Relaxed structures: Pmmn RuB2(110) on Pnma MoO3(100)

2 cells of RuB2(110) on 3 of MoO3(100), with [001] along [001]; the film is strained by +1.4% and −3.4% in the plane and +0.5% along its normal. The learned potential PET-MAD placed the film on the substrate, for up to three pairs of terminations. DFT then relaxed up to 6 Å on each side of the interface, with the rest of the substrate held and the rest of the film rigid, and the same atoms of each slab alone.

The interface (40 B, 18 Mo, 54 O and 20 Ru atoms), relaxed in r2SCAN+rVV10:
132
Lattice="0 3.9015 0 -11.0606 0 0 0 0 46.08" pbc="T T F"
O -10.141 0.112 7.07
O -6.455 0.112 7.07
O -2.768 0.112 7.07
Mo -10.141 0.282 8.727
Mo -6.454 0.282 8.727
Mo -2.768 0.282 8.727
O -10.143 2.015 8.943
O -6.456 2.015 8.943
O -2.769 2.015 8.943
O -8.299 3.886 9.268
O -4.612 3.886 9.268
O -0.925 3.886 9.268
O -10.143 0.001 11.105
O -6.456 0.001 11.105
O -2.77 0.001 11.105
O -8.3 1.88 11.405
O -4.614 1.88 11.405
O -0.927 1.88 11.405
Mo -8.297 3.609 11.632
Mo -4.61 3.609 11.632
Mo -0.923 3.609 11.632
O -8.296 3.767 13.297
O -4.609 3.767 13.297
O -0.922 3.767 13.297
O -10.139 1.817 13.892
O -6.452 1.817 13.892
O -2.765 1.817 13.892
Mo -10.139 1.651 15.558
Mo -6.452 1.651 15.558
Mo -2.765 1.651 15.558
O -10.139 3.819 15.78
O -6.452 3.819 15.78
O -2.765 3.819 15.78
O -8.296 1.95 16.088
O -4.609 1.95 16.088
O -0.922 1.95 16.088
O -10.139 1.951 17.909
O -6.452 1.951 17.909
O -2.765 1.951 17.909
O -8.296 0.082 18.217
O -4.609 0.082 18.217
O -0.922 0.082 18.217
Mo -8.296 2.25 18.439
Mo -4.609 2.25 18.439
Mo -0.922 2.25 18.439
O -8.296 2.085 20.105
O -4.609 2.085 20.105
O -0.922 2.085 20.105
O -10.139 0.134 20.7
O -6.452 0.134 20.7
O -2.765 0.134 20.7
Mo -10.138 0.225 22.364
Mo -2.763 0.244 22.358
Mo -6.44 0.263 22.366
O -10.178 2.036 22.579
O -6.38 2.048 22.566
O -2.764 2.027 22.605
O -8.281 0.095 22.94
O -4.541 0.042 23.091
O -0.979 0.03 23.071
O -6.491 0.098 24.632
O -10.078 0.083 24.674
O -0.905 1.876 25.125
Mo -0.891 3.628 25.14
O -4.614 1.924 25.17
O -8.293 2.045 25.21
Mo -4.646 3.684 25.183
Mo -8.283 3.86 25.169
O -2.767 3.87 25.242
O -0.418 3.689 26.991
O -5.273 3.815 26.961
O -8.209 0.186 27.071
B -8.389 0.919 28.251
B -5.565 3.809 28.289
B -0.136 3.837 28.306
B -2.861 1.001 28.639
Ru -7.559 2.895 28.926
Ru -10.296 1.821 28.966
Ru -4.759 1.843 29.016
Ru -2.088 2.973 29.033
B -6.762 0.945 29.262
B -1.215 0.989 29.315
B -9.549 3.793 29.308
B -4.023 3.802 29.358
B -9.937 0.973 30.817
B -7.177 3.808 30.794
B -4.416 0.978 30.87
B -1.632 3.82 30.878
Ru -6.404 1.817 31.318
Ru -0.84 1.824 31.373
Ru -9.144 2.966 31.357
Ru -3.622 2.974 31.39
B -8.342 0.966 31.814
B -2.805 0.975 31.836
B -5.592 3.818 31.825
B -0.031 3.82 31.828
B -5.943 0.981 33.31
B -0.413 0.981 33.31
B -8.712 3.815 33.307
B -3.181 3.815 33.307
Ru -7.916 1.811 33.792
Ru -2.385 1.811 33.792
Ru -10.673 2.977 33.785
Ru -5.143 2.977 33.785
B -9.878 0.974 34.27
B -4.348 0.974 34.27
B -7.116 3.809 34.269
B -1.586 3.809 34.269
B -7.479 0.974 35.749
B -1.948 0.974 35.749
B -10.243 3.81 35.748
B -4.713 3.81 35.748
Ru -9.44 1.809 36.195
Ru -3.91 1.809 36.195
Ru -6.677 2.974 36.192
Ru -1.146 2.974 36.192
B -5.884 0.975 36.712
B -0.354 0.975 36.712
B -8.65 3.809 36.714
B -3.119 3.809 36.714
B -9.049 0.996 38.323
B -3.518 0.996 38.323
B -6.284 3.787 38.327
B -0.754 3.787 38.327
Ru -11.016 1.801 38.607
Ru -5.485 1.801 38.607
Ru -8.257 2.982 38.608
Ru -2.727 2.982 38.608
B -7.417 0.999 39.018
B -1.887 0.999 39.018
B -10.185 3.782 39.022
B -4.654 3.782 39.022

The strained slab of Pmmn RuB2(110) alone (40 B and 20 Ru atoms), relaxed in r2SCAN+rVV10:
60
Lattice="0 3.9015 0 -11.0606 0 0 0 0 24" pbc="T T F"
B -8.408 0.974 6.739
B -2.877 0.974 6.739
B -5.643 3.769 6.74
B -0.112 3.769 6.74
Ru -10.348 1.791 7.176
Ru -4.818 1.791 7.176
Ru -7.582 2.952 7.176
Ru -2.052 2.952 7.176
B -6.78 0.974 7.471
B -1.249 0.974 7.471
B -9.545 3.768 7.47
B -4.014 3.768 7.47
B -9.945 0.951 9.061
B -4.415 0.951 9.061
B -7.179 3.792 9.062
B -1.649 3.792 9.062
Ru -6.389 1.799 9.582
Ru -0.858 1.799 9.582
Ru -9.152 2.944 9.577
Ru -3.622 2.944 9.577
B -8.339 0.946 10.033
B -2.809 0.946 10.033
B -5.574 3.796 10.033
B -0.043 3.796 10.033
B -5.952 0.955 11.521
B -0.421 0.955 11.521
B -8.72 3.789 11.517
B -3.19 3.789 11.517
Ru -7.924 1.784 12.003
Ru -2.394 1.784 12.003
Ru -10.682 2.951 11.996
Ru -5.151 2.951 11.996
B -9.887 0.948 12.481
B -4.356 0.948 12.481
B -7.125 3.783 12.479
B -1.594 3.783 12.479
B -7.487 0.948 13.96
B -1.957 0.948 13.96
B -10.252 3.783 13.959
B -4.722 3.783 13.959
Ru -9.449 1.783 14.405
Ru -3.918 1.783 14.405
Ru -6.685 2.948 14.402
Ru -1.155 2.948 14.402
B -5.893 0.949 14.922
B -0.362 0.949 14.922
B -8.658 3.783 14.924
B -3.128 3.783 14.924
B -9.057 0.969 16.534
B -3.527 0.969 16.534
B -6.293 3.761 16.537
B -0.762 3.761 16.537
Ru -11.024 1.775 16.817
Ru -5.494 1.775 16.817
Ru -8.265 2.956 16.818
Ru -2.735 2.956 16.818
B -7.426 0.972 17.228
B -1.896 0.972 17.228
B -10.193 3.756 17.233
B -4.663 3.756 17.233
